Relaxed structures from a DFT study of a free-standing (101) film of 8 cation layers cut from polar orthorhombic (Pca21) HfO2; polar axis c, 1×2 cell, with 3 × (OH⁻ added on the positive face and H⁺ added on the negative face) per 73 Å² cell

They can include metastable forms, forms that only their symmetry keeps from distorting, and reference structures, such as a clean host or a free molecule. Many lattices were held, and may come from another functional. Learned potentials proposed many of the starting structures, and made any amorphous part.

A film (6 H, 32 Hf and 67 O atoms), relaxed in r2SCAN+rVV10:
105
Lattice="5.0147 0 0 0 14.5163 0 0 0 30.6" pbc="T T F"
H 1.577 11.307 6.978
O 1.104 11.277 7.806
H 4.513 2.044 8.935
H 4.27 8.724 8.869
O 0.468 2.04 9.008
O 1.764 5.664 9.298
O 4.552 8.247 9.656
Hf 1.347 11.268 9.746
O 2.197 9.359 9.798
O 2.35 13.094 9.889
O 2.725 2.2 9.958
Hf 1.327 3.837 9.979
Hf 1.384 7.473 10.141
Hf 1.458 0.438 10.174
O 4.493 11.119 10.38
O 4.494 4.127 10.624
O 4.978 13.835 10.656
Hf 3.672 9.518 11.458
O 0.54 6.456 11.622
O 2.847 7.443 11.611
O 2.233 11.126 11.67
Hf 3.602 12.845 11.702
O 2.689 0.319 11.792
O 0.553 1.657 11.814
Hf 3.705 2.396 11.754
O 2.178 4.003 11.796
Hf 3.805 5.616 12.078
O 0.53 9.015 12.069
O 4.49 11.468 12.978
O 4.504 4.032 13.142
Hf 1.321 7.61 13.371
O 2.831 9.201 13.434
Hf 1.343 0.37 13.454
O 2.19 12.891 13.458
O 4.549 14.039 13.527
O 2.763 2.079 13.576
Hf 1.304 10.892 13.566
O 2.312 5.619 13.65
Hf 1.37 3.736 13.811
O 4.525 6.78 13.835
O 0.46 2.011 14.591
O 0.498 9.288 14.645
Hf 3.699 12.893 15.03
O 2.311 0.119 15.299
Hf 3.664 5.69 15.325
O 2.748 10.929 15.288
O 2.232 7.373 15.354
Hf 3.665 9.02 15.387
O 0.462 12.005 15.394
Hf 3.694 1.766 15.497
O 2.739 3.685 15.499
O 0.462 4.753 15.533
O 4.637 0.054 16.265
O 4.541 7.389 16.457
Hf 1.375 11.036 16.932
Hf 1.37 3.787 17.127
O 2.784 12.738 17.058
O 2.305 1.761 17.245
O 4.642 2.736 17.221
O 2.743 5.51 17.211
O 2.286 9.064 17.174
O 4.604 10.08 17.184
Hf 1.368 14.375 17.224
Hf 1.343 7.176 17.28
O 0.466 12.682 18.1
O 0.433 5.457 18.178
Hf 3.701 9.151 18.744
Hf 3.695 1.902 18.836
O 2.309 10.87 18.903
O 0.393 0.793 19.003
O 2.339 3.617 18.993
Hf 3.69 12.506 18.97
O 2.773 14.39 19.032
Hf 3.681 5.267 19.107
O 2.759 7.18 19.056
O 0.44 8.168 19.054
O 4.674 3.524 19.91
O 4.636 10.798 19.878
Hf 1.374 14.493 20.612
O 2.689 1.736 20.745
Hf 1.396 7.255 20.671
O 2.734 9.059 20.713
O 4.642 6.253 20.839
Hf 1.345 10.664 20.811
O 2.319 12.507 20.799
O 4.677 13.379 20.821
O 2.326 5.284 20.871
Hf 1.313 3.447 21.064
O 0.374 1.583 21.704
O 0.431 8.952 21.738
Hf 3.735 5.392 22.449
Hf 3.651 12.688 22.383
Hf 3.617 1.528 22.521
Hf 3.643 8.798 22.503
O 2.365 14.379 22.532
O 0.378 4.372 22.576
O 2.366 7.206 22.55
O 0.529 11.7 22.603
O 2.909 3.379 22.778
O 3.03 10.691 22.857
H 0.806 11.201 23.378
H 0.515 7.052 23.622
O 4.558 7.074 23.592
H 0.486 14.26 23.602
O 4.53 14.272 23.591

A film (6 H, 32 Hf and 67 O atoms), relaxed in r2SCAN+rVV10:
105
Lattice="5.0147 0 0 0 14.5163 0 0 0 30.4" pbc="T T F"
O 0.662 13.323 7.024
H 4.705 13.309 7.003
H 4.543 2.013 7.127
H 4.255 8.862 7.121
O 0.492 2.014 7.238
O 1.758 5.734 7.582
O 4.491 8.324 7.882
O 2.115 9.61 7.969
O 2.728 2.146 8.171
Hf 1.335 3.847 8.174
Hf 1.431 11.591 8.212
O 2.839 13.183 8.17
Hf 1.531 0.354 8.357
Hf 1.37 7.603 8.388
O 4.568 11.171 8.631
O 4.5 4.129 8.806
O 0.632 13.536 9.631
Hf 3.729 9.598 9.714
O 0.53 6.484 9.806
O 2.852 7.521 9.825
O 2.881 0.359 10.007
O 0.55 1.572 9.958
Hf 3.716 2.38 9.963
O 2.168 3.98 9.993
O 2.28 11.221 9.983
Hf 3.767 12.903 10.097
Hf 3.799 5.635 10.248
O 0.57 8.982 10.226
O 4.533 11.335 11.207
O 4.499 4.048 11.32
Hf 1.349 0.312 11.579
Hf 1.326 7.612 11.582
O 2.828 9.242 11.685
O 2.726 2.064 11.779
O 2.304 5.628 11.833
O 2.285 12.882 11.792
Hf 1.353 10.912 11.887
O 4.549 14.03 11.928
Hf 1.36 3.722 12.01
O 4.527 6.773 12.018
O 0.413 1.996 12.744
O 0.495 9.269 12.858
Hf 3.677 12.927 13.413
O 2.251 0.137 13.549
Hf 3.668 5.683 13.505
O 2.249 7.384 13.561
Hf 3.676 9.028 13.641
O 2.749 10.93 13.606
Hf 3.672 1.761 13.695
O 2.729 3.681 13.692
O 0.459 4.744 13.725
O 0.455 11.988 13.672
O 4.575 0.089 14.59
O 4.557 7.367 14.634
Hf 1.361 11.039 15.24
Hf 1.359 3.796 15.333
O 4.613 2.773 15.446
O 2.74 5.51 15.4
O 2.283 9.066 15.437
O 2.751 12.744 15.365
O 2.27 1.796 15.475
Hf 1.355 7.172 15.46
O 4.61 10.052 15.46
Hf 1.346 14.404 15.479
O 0.426 5.464 16.369
O 0.434 12.694 16.368
Hf 3.672 9.174 17.045
Hf 3.661 1.92 17.054
O 0.366 0.837 17.236
O 2.306 3.659 17.236
O 2.761 7.195 17.242
O 2.31 10.858 17.206
Hf 3.683 5.287 17.308
O 0.42 8.13 17.253
Hf 3.678 12.515 17.276
O 2.744 14.423 17.262
O 4.628 3.556 18.17
O 4.639 10.79 18.198
Hf 1.328 0.015 18.841
Hf 1.353 7.31 18.8
O 2.657 1.759 18.964
O 4.674 6.196 19.012
O 2.737 8.975 19.027
O 2.216 12.574 19.023
O 2.287 5.38 19.119
O 4.598 13.448 19.069
Hf 1.405 10.644 19.171
Hf 1.295 3.474 19.28
O 0.347 1.636 19.93
O 0.502 8.81 20.026
Hf 3.743 5.313 20.603
Hf 3.556 12.735 20.615
Hf 3.589 1.529 20.742
O 0.433 4.414 20.848
O 2.289 14.425 20.777
O 2.77 10.82 20.873
O 0.311 11.598 20.866
O 2.902 3.383 20.975
Hf 3.782 9.011 20.956
O 3.232 7.128 21.312
H 0.475 11.121 21.697
H 0.432 14.292 21.85
O 4.476 14.314 21.825
O 4.539 9.56 22.714
H 4.982 9.058 23.397

A film (6 H, 32 Hf and 67 O atoms), relaxed in r2SCAN+rVV10:
105
Lattice="5.0147 0 0 0 14.5163 0 0 0 30.4" pbc="T T F"
O 0.588 13.289 7.007
H 4.632 13.291 6.984
H 4.001 1.404 7.119
H 4.103 8.782 7.081
O 1.793 5.977 7.381
O 4.416 8.34 7.874
O 4.447 1.232 7.951
O 2.066 9.621 8.006
O 2.038 2.348 8.091
Hf 1.338 11.612 8.247
O 2.722 13.153 8.215
Hf 1.245 4.313 8.336
Hf 1.301 0.336 8.428
Hf 1.311 7.689 8.385
O 4.326 4.068 8.603
O 4.473 11.139 8.626
O 0.582 6.15 9.585
O 0.534 13.427 9.643
Hf 3.628 2.321 9.718
Hf 3.683 9.588 9.715
O 2.798 7.491 9.86
O 2.743 0.367 9.987
O 2.234 4.027 10.046
O 2.199 11.191 10.024
Hf 3.66 12.888 10.109
O 0.441 1.542 10.174
O 0.477 8.753 10.162
Hf 3.796 5.592 10.272
O 4.564 3.997 11.212
O 4.508 11.278 11.177
Hf 1.316 0.358 11.642
Hf 1.378 7.595 11.616
O 2.785 9.257 11.705
O 2.766 2.07 11.755
O 2.26 12.894 11.825
O 2.317 5.631 11.883
O 4.583 6.703 11.948
Hf 1.319 10.953 11.932
Hf 1.375 3.69 12.006
O 4.515 14.032 11.96
O 0.468 9.256 12.823
O 0.468 2.024 12.873
Hf 3.686 5.703 13.521
Hf 3.653 12.963 13.45
O 2.245 0.149 13.592
O 2.274 7.423 13.576
O 2.726 10.955 13.643
Hf 3.667 1.789 13.687
O 2.754 3.704 13.702
O 0.453 4.742 13.715
Hf 3.67 9.072 13.663
O 0.421 11.985 13.695
O 4.563 0.108 14.621
O 4.579 7.384 14.605
Hf 1.355 3.81 15.327
Hf 1.35 11.068 15.279
O 2.733 5.538 15.407
O 2.731 12.767 15.403
O 2.267 1.824 15.49
O 4.604 2.81 15.483
Hf 1.356 7.193 15.478
O 2.277 9.09 15.465
O 4.608 10.058 15.475
Hf 1.333 14.44 15.509
O 0.415 5.488 16.368
O 0.417 12.716 16.392
Hf 3.651 1.95 17.071
Hf 3.665 9.197 17.072
O 2.29 3.686 17.248
O 2.304 10.882 17.236
O 0.356 0.865 17.265
Hf 3.678 5.305 17.318
O 2.756 7.217 17.259
O 0.41 8.144 17.263
Hf 3.665 12.545 17.306
O 2.733 14.451 17.291
O 4.612 3.588 18.2
O 4.635 10.81 18.217
Hf 1.344 7.33 18.815
Hf 1.319 0.044 18.869
O 2.647 1.788 18.987
O 4.666 6.219 19.024
O 2.728 8.996 19.049
O 2.279 5.405 19.134
O 2.206 12.599 19.05
O 4.589 13.472 19.097
Hf 1.397 10.668 19.198
Hf 1.286 3.502 19.296
O 0.338 1.664 19.956
O 0.492 8.831 20.042
Hf 3.737 5.336 20.617
Hf 3.547 12.761 20.642
Hf 3.579 1.558 20.764
O 2.28 14.452 20.803
O 0.43 4.445 20.866
O 2.763 10.842 20.896
O 0.301 11.62 20.891
O 2.896 3.412 20.998
Hf 3.775 9.032 20.977
O 3.228 7.149 21.332
H 0.461 11.141 21.722
O 4.467 14.34 21.848
H 0.423 14.319 21.874
O 4.536 9.581 22.733
H 4.978 9.077 23.416
